Relaxed crystal structures

TlIn3Se4 (I422), relaxed in r2SCAN+rVV10:
{"group": "I422", "cell": {"a": 8.045, "c": 6.825}, "sites": [["Tl", "2a", 0, 0, 0], ["In", "2b", 0, 0, 0.5], ["In", "4c", 0, 0.5, 0], ["Se", "8j", 0.1745, 0.6745, 0.25]]}

LuInSe2 (R-3m), relaxed in r2SCAN+rVV10:
{"group": "R-3m", "cell": {"a": 4.018, "c": 23.089}, "sites": [["In", "3a", 0, 0, 0], ["Lu", "3b", 0, 0, 0.5], ["Se", "6c", 0, 0, 0.235]]}

ScInSe2 (P63/mmc), relaxed in r2SCAN+rVV10:
{"group": "P6_3/mmc", "cell": {"a": 3.876, "c": 15.302}, "sites": [["Sc", "2a", 0, 0, 0], ["In", "2d", "1/3", "2/3", 0.75], ["Se", "4f", "1/3", "2/3", 0.1003]]}

ScInSe2 (R3m), relaxed in r2SCAN+rVV10:
{"group": "R3m", "cell": {"a": 3.869, "c": 23.193}, "sites": [["Sc", "3a", 0, 0, 0], ["In", "3a", 0, 0, 0.168], ["Se", "3a", 0, 0, 0.3999], ["Se", "3a", 0, 0, 0.6007]]}

YSc2In3Se6 (P63/mcm), relaxed in r2SCAN+rVV10:
{"group": "P6_3/mcm", "cell": {"a": 6.84, "c": 15.33}, "sites": [["Y", "2b", 0, 0, 0], ["Sc", "4d", "1/3", "2/3", 0], ["In", "6g", 0.6778, 0, 0.25], ["Se", "12k", 0.3477, 0, 0.1019]]}

Sc3In3Se4S2 (Cmcm), relaxed in r2SCAN+rVV10:
{"group": "Cmcm", "cell": {"a": 11.437, "b": 6.612, "c": 15.159}, "sites": [["Sc", "4a", 0, 0, 0], ["Sc", "8e", 0.3385, 0, 0], ["In", "4c", 0, 0.6398, 0.25], ["In", "8g", 0.3476, 0.6795, 0.25], ["S", "8f", 0, 0.3297, 0.0884], ["Se", "16h", 0.3318, 0.3345, 0.105]]}

InAlSe2 (I4/mcm), relaxed in r2SCAN+rVV10:
{"group": "I4/mcm", "cell": {"a": 8.075, "c": 6.218}, "sites": [["In", "4a", 0, 0, 0.25], ["Al", "4b", 0, 0.5, 0.25], ["Se", "8h", 0.1608, 0.6608, 0]]}

InAlSe2 (I4/mcm), relaxed in r2SCAN+rVV10:
{"group": "I4/mcm", "cell": {"a": 8.172, "c": 6.009}, "sites": [["In", "4c", 0, 0, 0], ["Al", "4b", 0, 0.5, 0.25], ["Se", "8h", 0.1608, 0.6608, 0]]}

ScInSe2 (P63/mmc), relaxed in r2SCAN:
{"group": "P6_3/mmc", "cell": {"a": 3.905, "c": 15.381}, "sites": [["Sc", "2a", 0, 0, 0], ["In", "2d", "1/3", "2/3", 0.75], ["Se", "4f", "1/3", "2/3", 0.0994]]}
